Relaxed surfaces of Ta2V3Ru (R-3m)

Miller indices refer to the conventional cell with roughly a = 5.1 Å, c = 12.4 Å. A slab's termination, or an adsorbate's site, needn't be the most stable one. Unless it was free, the lattice is the bulk crystal's, which may come from another functional.

A (02-21) slab (4 Ru, 8 Ta and 12 V atoms), relaxed in RPBE with the first 13 atoms held:
24
Lattice="5.0943 0 0 -2.5471 8.3987 0 0 0 22.7749" pbc="T T F"
Ru 2.547 8.315 6.439
Ta 0 4.607 7.247
V 1.231 1.919 7.33
V 3.863 1.919 7.33
V 2.547 6.137 7.26
Ta 0 7.606 7.623
Ru 2.547 3.813 8.372
Ta 2.547 8.381 9.184
V 2.547 1.52 9.458
V -1.274 5.72 9.458
V 1.274 5.72 9.458
Ta 0 3.059 9.731
Ru 0 7.626 10.544
Ta 2.547 3.826 11.345
V 1.253 1.165 11.612
V 3.841 1.165 11.612
V 0 5.316 11.703
Ta 2.547 6.895 11.889
Ru 0 3.054 12.858
Ta 0 7.727 13.339
V 0 0.54 13.777
Ta 2.547 2.273 13.806
V -1.447 5.046 13.772
V 1.447 5.046 13.772

A (02-21) slab (4 Ru, 8 Ta and 12 V atoms), relaxed in RPBE with the first 13 atoms held:
24
Lattice="5.0943 0 0 -2.5471 8.3987 0 0 0 22.7749" pbc="T T F"
V 0 0.517 6.496
Ta 2.547 2.249 6.459
V -1.41 5.017 6.532
V 1.41 5.017 6.532
Ta 0 7.68 6.914
Ru 0 3.042 7.436
Ta 2.547 6.872 8.372
V 1.274 1.134 8.645
V 3.821 1.134 8.645
V 0 5.333 8.645
Ta 2.547 3.795 8.919
Ru 0 7.626 9.731
Ta 0 3.059 10.544
V 2.547 1.53 10.836
V -1.277 5.724 10.796
V 1.277 5.724 10.796
Ta 2.547 8.386 11.049
Ru 2.547 3.834 12.007
Ta 0 7.609 12.637
V 1.229 1.901 12.961
V 3.865 1.901 12.961
Ta 0 4.612 13.031
V 2.547 6.158 13.011
Ru 2.547 8.32 13.846

A (02-21) slab with CO added as an adsorbate (1 C, 1 O, 4 Ru, 8 Ta and 12 V atoms), relaxed in RPBE with the first 13 atoms held:
26
Lattice="5.0943 0 0 -2.5471 8.3987 0 0 0 22.7749" pbc="T T F"
Ru 2.547 8.315 6.439
Ta 0 4.607 7.247
V 1.231 1.919 7.33
V 3.863 1.919 7.33
V 2.547 6.137 7.26
Ta 0 7.606 7.623
Ru 2.547 3.813 8.372
Ta 2.547 8.381 9.184
V 2.547 1.52 9.458
V -1.274 5.72 9.458
V 1.274 5.72 9.458
Ta 0 3.059 9.731
Ru 0 7.626 10.544
Ta 2.564 3.821 11.353
V 3.823 1.143 11.632
V 1.237 1.155 11.63
V 0.009 5.313 11.656
Ta 2.522 6.865 11.877
Ru 0.017 3.071 12.875
Ta -0.119 7.66 13.375
V -0.026 0.604 13.833
Ta 2.54 2.338 13.787
V 1.411 5.152 13.85
V -1.22 5.101 13.853
C -2.068 6.987 14.214
O 2.599 6.027 15.163

A (02-21) slab with CO added as an adsorbate (1 C, 1 O, 4 Ru, 8 Ta and 12 V atoms), relaxed in RPBE with the first 13 atoms held:
26
Lattice="5.0943 0 0 -2.5471 8.3987 0 0 0 22.7749" pbc="T T F"
Ru 2.547 8.315 6.439
Ta 0 4.607 7.247
V 1.231 1.919 7.33
V 3.863 1.919 7.33
V 2.547 6.137 7.26
Ta 0 7.606 7.623
Ru 2.547 3.813 8.372
Ta 2.547 8.381 9.184
V 2.547 1.52 9.458
V -1.274 5.72 9.458
V 1.274 5.72 9.458
Ta 0 3.059 9.731
Ru 0 7.626 10.544
Ta 2.547 3.826 11.345
V 1.255 1.142 11.631
V 3.839 1.142 11.631
V 0 5.326 11.647
Ta 2.547 6.862 11.867
Ru 0 3.095 12.869
Ta 0 7.659 13.407
V 0 0.676 13.832
Ta 2.547 2.364 13.777
V -1.312 5.146 13.849
V 1.312 5.146 13.849
C 2.547 7.051 14.165
O 2.547 6.042 15.154
